Relaxed surfaces of ZnNi4O5 (C2/m)

Miller indices refer to the conventional cell with roughly a = 10.0 Å, b = 3.0 Å, c = 7.4 Å, beta = 119.5°. A slab's termination, or an adsorbate's site, needn't be the most stable one. Unless it was free, the lattice is the bulk crystal's, which may come from another functional.

A (31-2) slab with H added as an adsorbate (HNi32O40Zn8, net moment 1 μB), relaxed in r2SCAN with the first 40 atoms held:
81
Lattice="6.6124 0 0 0.0113 13.2428 0 0 0 20.2999" pbc="T T F"
O 5.279 3.98 5.746
O 5.285 10.602 5.746
Ni 1.987 0.66 5.806
O 3.961 1.325 5.772
Zn 5.954 1.982 5.767
O 1.323 2.661 5.783
Ni 3.302 3.317 5.797
Ni 0.675 4.637 5.803
O 2.649 5.303 5.792
Ni 4.63 5.964 5.793
O 0.017 6.614 5.781
Ni 1.992 7.281 5.806
O 3.966 7.947 5.772
Zn 5.96 8.603 5.767
O 1.329 9.282 5.783
Ni 3.307 9.939 5.797
Ni 0.68 11.258 5.803
O 2.654 11.924 5.792
Ni 4.636 12.586 5.793
O 0.023 13.235 5.781
Ni 3.958 1.34 7.837
Zn 5.285 3.973 7.828
Ni 2.641 5.311 7.847
O 4.614 5.983 7.837
Ni 3.964 7.961 7.837
Zn 5.291 10.594 7.828
Ni 2.647 11.932 7.847
O 4.62 12.604 7.837
Ni 6.608 0.007 7.85
O 1.969 0.672 7.853
O 5.961 1.975 7.895
Ni 1.311 2.653 7.853
O 3.275 3.32 7.85
O 0.672 4.654 7.859
Ni 6.613 6.628 7.85
O 1.975 7.294 7.853
O 5.967 8.596 7.895
Ni 1.317 9.275 7.853
O 3.281 9.941 7.85
O 0.677 11.275 7.859
O 0.014 0.019 9.947
Ni 1.976 0.679 9.945
O 3.938 1.356 9.908
O 1.316 2.661 9.949
Ni 3.289 3.326 9.949
O 2.618 5.3 9.942
Ni 1.977 7.302 9.945
O 3.939 7.976 9.903
O 1.321 9.28 9.941
Ni 3.296 9.948 9.943
Ni 0.653 11.265 9.949
O 2.62 11.925 9.935
Ni 5.939 1.992 9.962
O 5.288 3.973 9.965
Ni 0.648 4.644 9.953
Zn 4.617 5.985 9.971
O 0.014 6.636 9.951
Ni 5.942 8.621 9.959
O 5.29 10.598 9.987
Zn 4.628 12.592 9.961
Ni 6.598 0.005 11.997
O 1.973 0.672 12.017
Zn 3.943 1.354 12.03
O 5.93 2 12.028
Ni 1.297 2.672 11.993
O 3.271 3.347 12.018
Ni 5.27 3.992 12.007
O 0.638 4.65 12.007
Ni 2.614 5.322 11.995
Ni 6.602 6.636 12.003
O 1.958 7.295 12.016
Zn 3.943 7.983 12.031
O 5.937 8.656 12.003
Ni 1.297 9.3 11.986
O 3.27 9.961 11.993
O 0.652 11.274 11.982
Ni 2.636 11.933 11.99
O 4.639 12.569 12.031
O 4.626 5.984 12.054
Ni 5.287 10.607 12.081
H 5.294 10.61 13.508

A (31-2) slab with H added as an adsorbate (HNi32O40Zn8, net moment 1 μB), relaxed in HSE06+D4 with the first 40 atoms held:
81
Lattice="6.6124 0 0 0.0113 13.2428 0 0 0 20.2999" pbc="T T F"
O 5.279 3.98 5.746
O 5.285 10.602 5.746
Ni 1.987 0.66 5.806
O 3.961 1.325 5.772
Zn 5.954 1.982 5.767
O 1.323 2.661 5.783
Ni 3.302 3.317 5.797
Ni 0.675 4.637 5.803
O 2.649 5.303 5.792
Ni 4.63 5.964 5.793
O 0.017 6.614 5.781
Ni 1.992 7.281 5.806
O 3.966 7.947 5.772
Zn 5.96 8.603 5.767
O 1.329 9.282 5.783
Ni 3.307 9.939 5.797
Ni 0.68 11.258 5.803
O 2.654 11.924 5.792
Ni 4.636 12.586 5.793
O 0.023 13.235 5.781
Ni 3.958 1.34 7.837
Zn 5.285 3.973 7.828
Ni 2.641 5.311 7.847
O 4.614 5.983 7.837
Ni 3.964 7.961 7.837
Zn 5.291 10.594 7.828
Ni 2.647 11.932 7.847
O 4.62 12.604 7.837
Ni 6.608 0.007 7.85
O 1.969 0.672 7.853
O 5.961 1.975 7.895
Ni 1.311 2.653 7.853
O 3.275 3.32 7.85
O 0.672 4.654 7.859
Ni 6.613 6.628 7.85
O 1.975 7.294 7.853
O 5.967 8.596 7.895
Ni 1.317 9.275 7.853
O 3.281 9.941 7.85
O 0.677 11.275 7.859
O 5.308 10.611 9.838
Ni 1.979 0.669 9.945
O 3.948 1.34 9.898
Ni 5.942 1.991 9.942
O 1.321 2.652 9.934
Ni 3.299 3.32 9.93
O 5.292 3.966 9.942
Ni 0.657 4.644 9.936
O 2.627 5.299 9.927
Zn 4.626 5.99 9.946
O 0.02 6.637 9.94
Ni 1.984 7.302 9.931
O 3.944 7.983 9.905
Ni 0.621 11.253 9.881
Ni 5.936 8.645 9.968
O 1.309 9.317 9.964
Ni 3.318 9.955 9.959
O 2.576 11.907 9.984
Zn 4.636 12.549 9.98
O 0.035 13.222 9.968
Ni 6.574 0.097 11.997
O 1.948 0.667 12.026
Zn 3.937 1.367 12.005
O 5.963 2.03 12.009
Ni 1.316 2.682 11.971
O 3.292 3.33 12.01
Ni 5.285 3.995 11.983
O 0.661 4.645 12.002
Ni 2.639 5.314 11.974
O 4.623 5.959 12.038
Ni 6.61 6.621 11.994
O 1.993 7.274 12.004
Zn 3.987 7.991 12.019
O 5.981 8.587 12.039
Ni 1.327 9.205 11.991
O 3.215 9.942 12.029
Ni 2.727 11.958 12.019
O 4.638 12.666 12.065
Ni 5.211 10.571 12.272
O 0.709 11.32 12.377
H 0.578 11.256 13.333
